Relaxed structures from a DFT study of a neutral Sb atom on As's site in clean GaAs(001)-β2(2×4)

They can include metastable forms and reference structures, such as a clean host or a free molecule. Learned potentials proposed many of the starting structures, and made any amorphous part.

A slab (As87Ga76H24Sb), relaxed in r2SCAN+rVV10 with the first 56 atoms held:
188
Lattice="15.9741 0 0 0 15.9741 0 0 0 27.5" pbc="T T F"
H 0.833 0 6
H 3.16 0 6
H 7.154 0 6
H 8.82 0 6
H 11.147 0 6
H 15.141 0 6
H 3.16 3.994 6
H 4.827 3.994 6
H 7.154 3.994 6
H 11.147 3.994 6
H 12.814 3.994 6
H 15.141 3.994 6
H 0.833 7.987 6
H 3.16 7.987 6
H 7.154 7.987 6
H 8.82 7.987 6
H 11.147 7.987 6
H 15.141 7.987 6
H 3.16 11.981 6
H 4.827 11.981 6
H 7.154 11.981 6
H 11.147 11.981 6
H 12.814 11.981 6
H 15.141 11.981 6
As 1.997 0 6.994
As 5.99 0 6.994
As 9.984 0 6.994
As 13.977 0 6.994
As 1.997 3.994 6.994
As 5.99 3.994 6.994
As 9.984 3.994 6.994
As 13.977 3.994 6.994
As 1.997 7.987 6.994
As 5.99 7.987 6.994
As 9.984 7.987 6.994
As 13.977 7.987 6.994
As 1.997 11.981 6.994
As 5.99 11.981 6.994
As 9.984 11.981 6.994
As 13.977 11.981 6.994
Ga 1.997 1.997 8.406
Ga 5.99 1.997 8.406
Ga 9.984 1.997 8.406
Ga 13.977 1.997 8.406
Ga 1.997 5.99 8.406
Ga 5.99 5.99 8.406
Ga 9.984 5.99 8.406
Ga 13.977 5.99 8.406
Ga 1.997 9.984 8.406
Ga 5.99 9.984 8.406
Ga 9.984 9.984 8.406
Ga 13.977 9.984 8.406
Ga 1.997 13.977 8.406
Ga 5.99 13.977 8.406
Ga 9.984 13.977 8.406
Ga 13.977 13.977 8.406
As 0.02 2.022 9.823
As 4.008 1.958 9.829
As 8.013 2.024 9.83
As 12.001 1.954 9.823
As 0.02 5.965 9.812
As 4.015 6.032 9.808
As 8.004 5.959 9.808
As 11.999 6.036 9.812
As 4.007 9.943 9.829
As 12.001 9.939 9.823
As 0.02 10.007 9.822
As 8.013 10.01 9.829
As 0.02 13.95 9.811
As 8.004 13.946 9.808
As 4.015 14.018 9.808
As 11.999 14.022 9.812
Ga 0.1 4 11.243
Ga 4.037 4.009 11.186
Ga 12.038 4.001 11.175
Ga 0.049 7.979 11.223
Ga 8.048 7.971 11.215
Ga 0.1 11.984 11.242
Ga 4.037 11.994 11.186
Ga 12.037 11.987 11.175
Ga 0.049 15.966 11.219
Ga 8.048 15.958 11.214
Ga 8.101 4.007 11.253
Ga 4.091 7.973 11.28
Ga 12.089 7.981 11.287
Ga 8.101 11.993 11.252
Ga 4.09 15.961 11.278
Ga 12.089 15.968 11.285
As 2.076 4.029 12.646
As 6.053 3.995 12.589
As 10.093 4.027 12.645
As 14.039 4.015 12.59
As 2.076 12.011 12.645
As 6.053 11.979 12.589
As 10.092 12.01 12.645
As 14.039 11.998 12.588
As 2.059 7.954 12.654
As 6.084 7.983 12.68
As 10.049 7.953 12.655
As 14.07 7.968 12.702
As 2.057 15.941 12.65
As 10.048 15.941 12.653
As 6.084 15.971 12.677
As 14.072 15.955 12.697
Ga 2.094 2.011 13.991
Ga 6.064 2.029 14.039
Ga 10.034 2.011 13.993
Ga 14.053 2.043 14.019
Ga 6.067 5.953 14.044
Ga 2.098 9.997 13.998
Ga 6.067 10.016 14.042
Ga 10.033 9.996 13.998
Ga 14.049 10.031 14.024
Ga 6.064 13.94 14.038
Ga 14.05 5.941 14.099
Ga 2.006 5.976 14.136
Ga 10.127 5.973 14.135
Ga 14.053 13.927 14.093
Ga 2.003 13.961 14.129
Ga 10.127 13.959 14.13
As 0.118 2.046 15.37
As 4.065 2.043 15.434
As 12.014 2.027 15.368
As 8.062 2.056 15.438
As 0.117 10.036 15.372
As 4.071 10.029 15.442
As 8.062 10.036 15.445
As 12.011 10.017 15.376
As 4.068 5.941 15.46
As 8.067 5.929 15.459
As 4.063 13.924 15.45
As 8.065 13.913 15.45
As 0.005 5.956 15.609
As 12.124 5.963 15.613
As 0.006 13.942 15.606
As 12.128 13.948 15.603
Ga 4.054 0.001 16.746
Ga 8.077 0 16.734
Ga 12.3 0.117 16.834
Ga 15.808 0.122 16.824
Ga 4.068 7.99 16.763
Ga 8.077 7.985 16.754
Ga 12.289 8.109 16.848
Ga 15.805 8.113 16.824
Ga 12.22 3.864 16.967
Ga 15.891 3.871 16.983
Ga 4.114 3.984 16.953
Ga 8.014 3.988 16.968
Ga 12.216 11.86 16.971
Ga 15.891 11.862 16.985
Ga 4.116 11.976 16.954
Ga 8.013 11.975 16.965
As 1.964 0.014 18.095
As 6.068 -0.001 18.076
As 10.163 0.008 18.089
As 1.964 8.006 18.09
As 6.078 7.985 18.113
As 10.156 7.994 18.117
As 14.057 0.707 18.439
As 2.076 3.978 18.396
As 10.067 3.966 18.386
As 14.057 8.699 18.442
As 2.079 11.969 18.398
As 10.06 11.971 18.389
As 14.051 3.234 18.495
As 6.057 3.974 18.501
As 14.049 11.226 18.497
As 6.058 11.973 18.501
Ga 2.637 6.13 19.44
Ga 2.663 14.117 19.441
Ga 9.471 14.112 19.438
Ga 9.461 1.849 19.467
Ga 2.679 1.854 19.471
Ga 9.534 6.096 19.481
Ga 2.678 9.844 19.471
Ga 9.461 9.858 19.481
Ga 6.068 1.773 19.74
Ga 6.036 6.167 19.739
Ga 6.068 14.181 19.724
Ga 6.069 9.78 19.762
As 4.081 6.713 21.241
As 4.122 14.705 21.235
As 8.016 14.703 21.234
As 4.129 1.238 21.258
As 8.01 1.238 21.255
As 4.118 9.22 21.263
As 8.013 9.425 21.311
Sb 8.038 6.73 21.483

A slab (As87Ga76H24Sb), relaxed in r2SCAN+rVV10 with the first 56 atoms held:
188
Lattice="15.9741 0 0 0 15.9741 0 0 0 27.5" pbc="T T F"
H 0.833 0 6
H 3.16 0 6
H 7.154 0 6
H 8.82 0 6
H 11.147 0 6
H 15.141 0 6
H 3.16 3.994 6
H 4.827 3.994 6
H 7.154 3.994 6
H 11.147 3.994 6
H 12.814 3.994 6
H 15.141 3.994 6
H 0.833 7.987 6
H 3.16 7.987 6
H 7.154 7.987 6
H 8.82 7.987 6
H 11.147 7.987 6
H 15.141 7.987 6
H 3.16 11.981 6
H 4.827 11.981 6
H 7.154 11.981 6
H 11.147 11.981 6
H 12.814 11.981 6
H 15.141 11.981 6
As 1.997 0 6.994
As 5.99 0 6.994
As 9.984 0 6.994
As 13.977 0 6.994
As 1.997 3.994 6.994
As 5.99 3.994 6.994
As 9.984 3.994 6.994
As 13.977 3.994 6.994
As 1.997 7.987 6.994
As 5.99 7.987 6.994
As 9.984 7.987 6.994
As 13.977 7.987 6.994
As 1.997 11.981 6.994
As 5.99 11.981 6.994
As 9.984 11.981 6.994
As 13.977 11.981 6.994
Ga 1.997 1.997 8.406
Ga 5.99 1.997 8.406
Ga 9.984 1.997 8.406
Ga 13.977 1.997 8.406
Ga 1.997 5.99 8.406
Ga 5.99 5.99 8.406
Ga 9.984 5.99 8.406
Ga 13.977 5.99 8.406
Ga 1.997 9.984 8.406
Ga 5.99 9.984 8.406
Ga 9.984 9.984 8.406
Ga 13.977 9.984 8.406
Ga 1.997 13.977 8.406
Ga 5.99 13.977 8.406
Ga 9.984 13.977 8.406
Ga 13.977 13.977 8.406
As 0.02 2.022 9.822
As 4.008 1.957 9.829
As 8.013 2.025 9.829
As 12 1.953 9.823
As 0.02 5.965 9.812
As 4.015 6.033 9.808
As 8.004 5.96 9.809
As 11.999 6.036 9.812
As 4.008 9.943 9.829
As 12.001 9.94 9.823
As 0.02 10.007 9.822
As 8.013 10.011 9.829
As 0.02 13.949 9.812
As 8.004 13.946 9.809
As 4.015 14.018 9.808
As 11.999 14.023 9.812
Ga 0.101 4 11.242
Ga 4.037 4.009 11.186
Ga 12.037 4.001 11.175
Ga 0.049 7.979 11.223
Ga 8.048 7.971 11.215
Ga 0.101 11.983 11.243
Ga 4.037 11.994 11.186
Ga 12.038 11.987 11.174
Ga 0.049 15.966 11.219
Ga 8.048 15.958 11.213
Ga 8.102 4.007 11.253
Ga 4.092 7.973 11.28
Ga 12.089 7.981 11.287
Ga 8.102 11.993 11.253
Ga 4.091 15.96 11.278
Ga 12.089 15.968 11.285
As 2.076 4.028 12.645
As 6.054 3.995 12.589
As 10.093 4.028 12.645
As 14.039 4.013 12.588
As 2.077 12.011 12.646
As 6.054 11.979 12.59
As 10.093 12.012 12.644
As 14.04 11.997 12.589
As 2.059 7.954 12.654
As 6.085 7.984 12.68
As 10.049 7.954 12.655
As 14.071 7.968 12.702
As 2.057 15.942 12.65
As 10.049 15.941 12.653
As 6.084 15.97 12.677
As 14.072 15.956 12.698
Ga 2.095 2.011 13.991
Ga 6.064 2.029 14.038
Ga 10.034 2.011 13.992
Ga 14.053 2.044 14.02
Ga 6.068 5.954 14.043
Ga 2.099 9.996 13.998
Ga 6.066 10.016 14.044
Ga 10.034 9.997 13.996
Ga 14.05 10.029 14.025
Ga 6.066 13.94 14.039
Ga 14.051 5.939 14.097
Ga 2.007 5.975 14.135
Ga 10.125 5.974 14.136
Ga 14.054 13.927 14.091
Ga 2.003 13.961 14.129
Ga 10.126 13.959 14.131
As 0.119 2.046 15.371
As 4.066 2.044 15.435
As 12.014 2.029 15.368
As 8.061 2.055 15.435
As 0.119 10.033 15.373
As 4.071 10.028 15.446
As 8.064 10.04 15.443
As 12.011 10.014 15.377
As 4.063 13.925 15.45
As 4.069 5.939 15.458
As 8.065 5.932 15.461
As 8.066 13.912 15.454
As 0.005 5.953 15.607
As 12.125 5.96 15.61
As 0.005 13.943 15.605
As 12.129 13.95 15.601
Ga 4.054 0.001 16.746
Ga 8.077 0.001 16.734
Ga 12.301 0.119 16.833
Ga 15.807 0.122 16.824
Ga 4.068 7.986 16.764
Ga 8.078 7.992 16.754
Ga 12.292 8.102 16.846
Ga 15.805 8.107 16.823
Ga 12.216 3.865 16.971
Ga 15.891 3.871 16.985
Ga 4.116 3.984 16.954
Ga 8.013 3.986 16.965
Ga 12.223 11.861 16.967
Ga 15.892 11.861 16.983
Ga 4.114 11.977 16.954
Ga 8.016 11.972 16.969
As 1.965 0.013 18.095
As 6.068 0.003 18.076
As 10.163 0.017 18.088
As 1.964 7.995 18.09
As 6.079 7.992 18.113
As 10.156 8.006 18.117
As 14.057 0.707 18.439
As 2.08 3.978 18.398
As 10.06 3.974 18.388
As 14.058 8.697 18.441
As 2.077 11.97 18.396
As 10.069 11.981 18.387
As 14.049 3.233 18.496
As 6.059 3.98 18.501
As 14.051 11.223 18.495
As 6.058 11.979 18.501
Ga 2.66 6.126 19.442
Ga 2.662 14.116 19.443
Ga 9.478 14.121 19.438
Ga 2.682 1.853 19.47
Ga 9.453 1.857 19.467
Ga 9.482 6.112 19.452
Ga 2.653 9.84 19.471
Ga 9.528 9.874 19.514
Ga 6.067 1.778 19.741
Ga 6.07 6.179 19.746
Ga 6.067 14.188 19.725
Ga 6.034 9.793 19.755
As 4.111 6.722 21.24
As 4.121 14.707 21.236
As 8.018 14.706 21.232
As 4.129 1.24 21.259
As 8.008 1.241 21.258
As 8.023 6.521 21.284
As 4.089 9.229 21.265
Sb 8.033 9.212 21.503

A slab (As87Ga76H24Sb), relaxed in r2SCAN+rVV10 with the first 56 atoms held:
188
Lattice="15.9741 0 0 0 15.9741 0 0 0 27.5" pbc="T T F"
H 0.833 0 6
H 3.16 0 6
H 7.154 0 6
H 8.82 0 6
H 11.147 0 6
H 15.141 0 6
H 3.16 3.994 6
H 4.827 3.994 6
H 7.154 3.994 6
H 11.147 3.994 6
H 12.814 3.994 6
H 15.141 3.994 6
H 0.833 7.987 6
H 3.16 7.987 6
H 7.154 7.987 6
H 8.82 7.987 6
H 11.147 7.987 6
H 15.141 7.987 6
H 3.16 11.981 6
H 4.827 11.981 6
H 7.154 11.981 6
H 11.147 11.981 6
H 12.814 11.981 6
H 15.141 11.981 6
As 1.997 0 6.994
As 5.99 0 6.994
As 9.984 0 6.994
As 13.977 0 6.994
As 1.997 3.994 6.994
As 5.99 3.994 6.994
As 9.984 3.994 6.994
As 13.977 3.994 6.994
As 1.997 7.987 6.994
As 5.99 7.987 6.994
As 9.984 7.987 6.994
As 13.977 7.987 6.994
As 1.997 11.981 6.994
As 5.99 11.981 6.994
As 9.984 11.981 6.994
As 13.977 11.981 6.994
Ga 1.997 1.997 8.406
Ga 5.99 1.997 8.406
Ga 9.984 1.997 8.406
Ga 13.977 1.997 8.406
Ga 1.997 5.99 8.406
Ga 5.99 5.99 8.406
Ga 9.984 5.99 8.406
Ga 13.977 5.99 8.406
Ga 1.997 9.984 8.406
Ga 5.99 9.984 8.406
Ga 9.984 9.984 8.406
Ga 13.977 9.984 8.406
Ga 1.997 13.977 8.406
Ga 5.99 13.977 8.406
Ga 9.984 13.977 8.406
Ga 13.977 13.977 8.406
As 12.002 1.949 9.821
As 0.018 2.016 9.821
As 4.009 1.956 9.83
As 8.013 2.023 9.831
As 0.019 5.963 9.812
As 4.015 6.032 9.809
As 8.004 5.959 9.81
As 12 6.036 9.811
As 4.008 9.944 9.83
As 12.002 9.941 9.823
As 0.019 10.008 9.822
As 8.013 10.011 9.831
As 8.003 13.947 9.81
As 0.018 13.955 9.81
As 4.016 14.02 9.81
As 12.001 14.027 9.81
Ga 0.095 3.994 11.235
Ga 4.039 4.007 11.186
Ga 12.044 3.996 11.167
Ga 0.048 7.979 11.222
Ga 8.051 7.971 11.216
Ga 0.094 11.99 11.236
Ga 4.039 11.996 11.186
Ga 12.044 11.992 11.168
Ga 0.05 15.966 11.227
Ga 8.047 15.958 11.219
Ga 8.1 4.006 11.254
Ga 4.09 7.973 11.281
Ga 12.091 7.981 11.286
Ga 8.1 11.994 11.254
Ga 4.093 15.96 11.284
Ga 12.089 15.968 11.291
As 2.069 4.016 12.632
As 6.053 3.995 12.594
As 10.101 4.015 12.632
As 14.04 4.011 12.59
As 2.069 12.026 12.633
As 6.053 11.976 12.595
As 10.101 12.025 12.632
As 14.04 11.999 12.591
As 2.056 7.955 12.654
As 6.085 7.982 12.681
As 10.053 7.954 12.654
As 14.071 7.969 12.704
As 2.061 15.942 12.66
As 10.048 15.941 12.66
As 6.085 15.97 12.687
As 14.071 15.956 12.707
Ga 2.099 2.013 14
Ga 6.065 2.032 14.049
Ga 10.033 2.013 14
Ga 14.052 2.046 14.029
Ga 6.066 5.957 14.048
Ga 2.083 10.014 13.976
Ga 6.065 10.009 14.049
Ga 10.048 10.014 13.976
Ga 14.052 10.032 14.03
Ga 6.066 13.936 14.048
Ga 14.053 5.938 14.1
Ga 1.991 5.958 14.116
Ga 10.142 5.957 14.115
Ga 14.053 13.925 14.101
Ga 2.007 13.959 14.138
Ga 10.126 13.959 14.138
As 0.12 2.049 15.379
As 12.011 2.033 15.38
As 8.063 2.06 15.449
As 4.043 5.918 15.438
As 8.09 5.907 15.437
As 0.12 10.033 15.378
As 4.045 10.048 15.422
As 12.011 10.018 15.379
As 8.086 10.059 15.421
As 4.069 2.05 15.45
As 4.067 13.917 15.466
As 8.066 13.907 15.465
As 0.005 5.956 15.612
As 12.127 5.961 15.612
As 0.007 13.942 15.613
As 12.125 13.947 15.614
Ga 8.079 0 16.741
Ga 3.928 7.987 16.688
Ga 8.204 7.987 16.674
Ga 4.055 0 16.753
Ga 12.3 0.119 16.842
Ga 15.809 0.123 16.831
Ga 12.312 8.106 16.845
Ga 15.796 8.111 16.834
Ga 12.217 3.871 16.983
Ga 15.892 3.874 16.992
Ga 4.118 3.992 16.98
Ga 8.018 3.992 16.988
Ga 12.215 11.855 16.981
Ga 15.893 11.859 16.99
Ga 4.118 11.968 16.979
Ga 8.017 11.968 16.987
As 1.967 0.012 18.103
As 6.07 0.001 18.082
As 10.162 0.012 18.101
As 1.928 7.996 18.13
Sb 6.07 7.989 18.089
As 10.198 7.996 18.126
As 14.058 0.709 18.445
As 2.079 3.982 18.417
As 10.059 3.982 18.419
As 14.058 8.703 18.449
As 2.08 11.963 18.416
As 10.058 11.963 18.418
As 14.052 3.234 18.505
As 6.066 3.968 18.539
As 14.052 11.228 18.503
As 6.066 11.984 18.539
Ga 2.684 1.851 19.482
Ga 9.451 1.852 19.482
Ga 2.667 6.127 19.471
Ga 9.467 6.127 19.472
Ga 2.684 9.838 19.497
Ga 9.452 9.838 19.497
Ga 2.666 14.116 19.453
Ga 9.469 14.116 19.453
Ga 6.069 1.765 19.749
Ga 6.069 14.193 19.731
Ga 6.069 6.117 19.865
Ga 6.07 9.843 19.883
As 4.124 14.706 21.246
As 8.013 14.705 21.248
As 4.131 1.236 21.27
As 8.006 1.236 21.272
As 4.082 6.713 21.307
As 8.056 6.713 21.31
As 4.088 9.231 21.329
As 8.05 9.231 21.331

A slab (As87Ga76H24Sb), relaxed in r2SCAN+rVV10 with the first 56 atoms held:
188
Lattice="15.9741 0 0 0 15.9741 0 0 0 27.5" pbc="T T F"
H 0.833 0 6
H 3.16 0 6
H 7.154 0 6
H 8.82 0 6
H 11.147 0 6
H 15.141 0 6
H 3.16 3.994 6
H 4.827 3.994 6
H 7.154 3.994 6
H 11.147 3.994 6
H 12.814 3.994 6
H 15.141 3.994 6
H 0.833 7.987 6
H 3.16 7.987 6
H 7.154 7.987 6
H 8.82 7.987 6
H 11.147 7.987 6
H 15.141 7.987 6
H 3.16 11.981 6
H 4.827 11.981 6
H 7.154 11.981 6
H 11.147 11.981 6
H 12.814 11.981 6
H 15.141 11.981 6
As 1.997 0 6.994
As 5.99 0 6.994
As 9.984 0 6.994
As 13.977 0 6.994
As 1.997 3.994 6.994
As 5.99 3.994 6.994
As 9.984 3.994 6.994
As 13.977 3.994 6.994
As 1.997 7.987 6.994
As 5.99 7.987 6.994
As 9.984 7.987 6.994
As 13.977 7.987 6.994
As 1.997 11.981 6.994
As 5.99 11.981 6.994
As 9.984 11.981 6.994
As 13.977 11.981 6.994
Ga 1.997 1.997 8.406
Ga 5.99 1.997 8.406
Ga 9.984 1.997 8.406
Ga 13.977 1.997 8.406
Ga 1.997 5.99 8.406
Ga 5.99 5.99 8.406
Ga 9.984 5.99 8.406
Ga 13.977 5.99 8.406
Ga 1.997 9.984 8.406
Ga 5.99 9.984 8.406
Ga 9.984 9.984 8.406
Ga 13.977 9.984 8.406
Ga 1.997 13.977 8.406
Ga 5.99 13.977 8.406
Ga 9.984 13.977 8.406
Ga 13.977 13.977 8.406
As 0.02 2.017 9.821
As 4.008 1.956 9.827
As 8.014 2.023 9.831
As 11.999 1.952 9.823
As 0.02 5.964 9.811
As 4.016 6.033 9.808
As 8.005 5.959 9.81
As 11.999 6.036 9.812
As 4.008 9.944 9.828
As 12 9.94 9.824
As 0.02 10.008 9.822
As 8.014 10.011 9.831
As 8.005 13.946 9.81
As 0.02 13.955 9.81
As 4.015 14.022 9.807
As 11.998 14.024 9.812
Ga 0.104 3.994 11.235
Ga 4.038 4.007 11.182
Ga 12.034 4 11.174
Ga 0.05 7.98 11.222
Ga 8.048 7.971 11.217
Ga 0.104 11.989 11.236
Ga 4.04 11.998 11.181
Ga 12.034 11.988 11.175
Ga 0.045 15.966 11.226
Ga 8.048 15.957 11.218
Ga 8.103 4.006 11.253
Ga 4.095 7.973 11.28
Ga 12.09 7.981 11.288
Ga 8.104 11.993 11.255
Ga 4.092 15.961 11.281
Ga 12.084 15.968 11.29
As 2.077 4.025 12.64
As 6.053 3.989 12.584
As 14.043 4.002 12.577
As 2.08 12.018 12.637
As 6.054 11.982 12.585
As 14.043 12.01 12.577
As 10.092 4.027 12.651
As 2.061 7.955 12.651
As 6.087 7.982 12.683
As 10.05 7.953 12.659
As 14.072 7.968 12.702
As 10.093 12.008 12.653
As 2.057 15.943 12.653
As 10.046 15.939 12.663
As 6.084 15.969 12.682
As 14.064 15.956 12.707
Ga 2.093 2.013 13.994
Ga 6.062 2.03 14.042
Ga 10.027 2.012 14.003
Ga 14.043 2.046 14.028
Ga 6.068 5.944 14.038
Ga 2.106 10.003 13.985
Ga 6.069 10.022 14.039
Ga 10.032 9.991 14.008
Ga 14.061 10.045 14.007
Ga 6.064 13.937 14.043
Ga 14.064 5.924 14.079
Ga 2.01 5.971 14.127
Ga 10.124 5.975 14.142
Ga 14.045 13.924 14.101
Ga 2.004 13.962 14.129
Ga 10.122 13.955 14.142
As 0.113 2.049 15.372
As 4.063 2.045 15.439
As 12.004 2.036 15.385
As 8.055 2.059 15.448
As 0.127 10.048 15.356
As 4.072 10.032 15.437
As 12.03 10.031 15.366
As 4.069 5.933 15.452
As 8.059 5.923 15.464
As 8.056 10.04 15.451
As 4.062 13.922 15.454
As 8.06 13.906 15.465
As 12.146 5.946 15.594
As 0.011 5.954 15.598
As 0.003 13.948 15.603
As 12.121 13.94 15.622
Ga 4.049 0 16.747
Ga 8.068 -0.001 16.74
Ga 4.057 7.986 16.745
Ga 8.033 7.984 16.75
Ga 12.294 0.117 16.843
Ga 15.802 0.125 16.824
Ga 12.429 8.101 16.773
Ga 15.846 8.118 16.799
Ga 12.212 3.871 16.997
Ga 15.885 3.875 16.983
Ga 4.109 3.987 16.959
Ga 8.004 3.988 16.988
Ga 12.216 11.847 17
Ga 15.894 11.868 16.976
Ga 4.113 11.972 16.958
Ga 8.008 11.969 16.989
As 1.959 0.013 18.093
As 6.058 0 18.084
As 10.152 0.01 18.096
As 1.976 7.998 18.079
As 6.043 7.986 18.105
Sb 10.243 7.991 18.206
As 14.054 0.707 18.445
As 10.031 3.949 18.444
As 2.069 3.978 18.396
As 14.124 8.697 18.427
As 2.074 11.969 18.394
As 10.037 11.99 18.446
As 14.052 3.234 18.507
As 6.045 3.983 18.518
As 14.071 11.219 18.501
As 6.048 11.967 18.518
Ga 2.635 6.127 19.441
Ga 2.651 14.116 19.443
Ga 9.427 1.826 19.481
Ga 2.668 1.853 19.473
Ga 2.654 9.84 19.469
Ga 9.446 14.136 19.452
Ga 9.405 6.011 19.606
Ga 9.395 9.947 19.632
Ga 6.05 14.183 19.734
Ga 6.05 1.774 19.751
Ga 6.021 6.193 19.753
Ga 6.022 9.764 19.768
As 4.101 14.705 21.241
As 4.109 1.238 21.265
As 7.983 1.234 21.274
As 4.062 6.718 21.252
As 7.91 6.708 21.335
As 4.071 9.225 21.275
As 7.991 14.704 21.25
As 7.904 9.232 21.353

A slab (As87Ga76H24Sb), relaxed in r2SCAN+rVV10 with the first 56 atoms held:
188
Lattice="15.9741 0 0 0 15.9741 0 0 0 27.5" pbc="T T F"
H 0.833 0 6
H 3.16 0 6
H 7.154 0 6
H 8.82 0 6
H 11.147 0 6
H 15.141 0 6
H 3.16 3.994 6
H 4.827 3.994 6
H 7.154 3.994 6
H 11.147 3.994 6
H 12.814 3.994 6
H 15.141 3.994 6
H 0.833 7.987 6
H 3.16 7.987 6
H 7.154 7.987 6
H 8.82 7.987 6
H 11.147 7.987 6
H 15.141 7.987 6
H 3.16 11.981 6
H 4.827 11.981 6
H 7.154 11.981 6
H 11.147 11.981 6
H 12.814 11.981 6
H 15.141 11.981 6
As 1.997 0 6.994
As 5.99 0 6.994
As 9.984 0 6.994
As 13.977 0 6.994
As 1.997 3.994 6.994
As 5.99 3.994 6.994
As 9.984 3.994 6.994
As 13.977 3.994 6.994
As 1.997 7.987 6.994
As 5.99 7.987 6.994
As 9.984 7.987 6.994
As 13.977 7.987 6.994
As 1.997 11.981 6.994
As 5.99 11.981 6.994
As 9.984 11.981 6.994
As 13.977 11.981 6.994
Ga 1.997 1.997 8.406
Ga 5.99 1.997 8.406
Ga 9.984 1.997 8.406
Ga 13.977 1.997 8.406
Ga 1.997 5.99 8.406
Ga 5.99 5.99 8.406
Ga 9.984 5.99 8.406
Ga 13.977 5.99 8.406
Ga 1.997 9.984 8.406
Ga 5.99 9.984 8.406
Ga 9.984 9.984 8.406
Ga 13.977 9.984 8.406
Ga 1.997 13.977 8.406
Ga 5.99 13.977 8.406
Ga 9.984 13.977 8.406
Ga 13.977 13.977 8.406
As 0.019 2.022 9.822
As 4.008 1.958 9.829
As 8.013 2.025 9.83
As 12.001 1.954 9.822
As 0.019 5.963 9.811
As 4.015 6.031 9.809
As 8.004 5.958 9.809
As 12 6.035 9.811
As 4.008 9.944 9.829
As 12.002 9.941 9.822
As 0.019 10.009 9.821
As 8.013 10.011 9.83
As 0.019 13.949 9.811
As 8.004 13.947 9.809
As 4.016 14.02 9.809
As 12.001 14.022 9.811
Ga 0.1 3.998 11.244
Ga 4.036 4.009 11.189
Ga 12.039 4.001 11.176
Ga 0.045 7.98 11.217
Ga 8.048 7.97 11.215
Ga 0.101 11.985 11.243
Ga 4.038 11.995 11.187
Ga 12.038 11.988 11.176
Ga 0.045 15.965 11.218
Ga 8.048 15.96 11.215
Ga 8.104 4.007 11.256
Ga 4.092 7.972 11.28
Ga 12.094 7.982 11.282
Ga 8.101 11.994 11.254
Ga 4.092 15.962 11.28
Ga 12.094 15.967 11.282
As 2.074 4.026 12.648
As 6.054 3.994 12.593
As 10.096 4.025 12.647
As 14.04 4.011 12.593
As 2.054 7.958 12.645
As 10.055 7.957 12.645
As 2.077 12.013 12.646
As 6.054 11.98 12.592
As 10.093 12.012 12.646
As 14.04 11.999 12.59
As 2.054 15.937 12.645
As 10.055 15.936 12.646
As 6.084 0.003 12.682
As 6.085 7.978 12.682
As 14.071 7.964 12.702
As 14.071 15.96 12.703
Ga 2.088 2.001 13.987
Ga 10.043 2.001 13.986
Ga 14.051 2.046 14.034
Ga 2.098 9.996 13.994
Ga 6.065 10.013 14.041
Ga 10.033 9.995 13.993
Ga 14.051 10.027 14.021
Ga 6.066 13.944 14.04
Ga 6.065 2.036 14.051
Ga 6.066 5.948 14.05
Ga 14.053 5.937 14.104
Ga 1.996 5.983 14.125
Ga 10.136 5.982 14.125
Ga 14.052 13.93 14.093
Ga 2.006 13.962 14.131
Ga 10.127 13.961 14.131
As 0.12 2.05 15.382
As 4.052 2.033 15.433
As 8.079 2.044 15.432
As 12.01 2.034 15.383
As 4.05 5.95 15.449
As 8.083 5.94 15.449
As 0.118 10.028 15.37
As 4.069 10.024 15.44
As 8.062 10.034 15.439
As 12.012 10.013 15.371
As 4.067 13.932 15.455
As 8.066 13.922 15.454
As 0.007 5.951 15.616
As 12.125 5.956 15.617
As 0.006 13.944 15.604
As 12.126 13.949 15.604
Ga 4.057 0.001 16.767
Ga 8.076 0.001 16.756
Ga 12.298 0.116 16.839
Ga 15.81 0.12 16.827
Ga 4.057 7.989 16.769
Ga 8.077 7.989 16.757
Ga 12.299 8.103 16.839
Ga 15.809 8.107 16.828
Ga 4.024 3.988 16.923
Ga 8.111 3.988 16.931
Ga 4.117 11.975 16.945
Ga 12.223 3.866 16.998
Ga 15.885 3.87 17.007
Ga 12.222 11.855 16.965
Ga 15.886 11.859 16.973
Ga 8.018 11.975 16.953
As 1.965 0.014 18.107
As 10.163 0.014 18.105
As 1.964 8.002 18.109
As 6.07 8.012 18.109
As 10.164 8.002 18.107
As 6.069 15.956 18.108
As 14.058 0.694 18.443
As 2.054 3.983 18.442
As 10.085 3.983 18.445
As 14.058 8.697 18.441
As 2.074 11.969 18.374
As 10.064 11.969 18.376
As 14.052 3.219 18.511
As 14.051 11.223 18.492
As 6.066 11.971 18.485
Sb 6.066 3.983 18.59
Ga 2.652 14.101 19.437
Ga 9.481 14.101 19.436
Ga 2.692 1.84 19.5
Ga 9.443 1.84 19.502
Ga 2.674 6.147 19.474
Ga 9.46 6.146 19.475
Ga 2.672 9.861 19.465
Ga 9.463 9.861 19.466
Ga 6.068 9.805 19.75
Ga 6.068 14.144 19.73
Ga 6.068 1.653 19.874
Ga 6.069 6.32 19.856
As 4.107 14.627 21.245
As 8.028 14.626 21.247
As 4.095 1.152 21.318
As 8.041 1.152 21.32
As 4.089 6.806 21.297
As 8.047 6.805 21.299
As 4.115 9.306 21.27
As 8.021 9.306 21.271
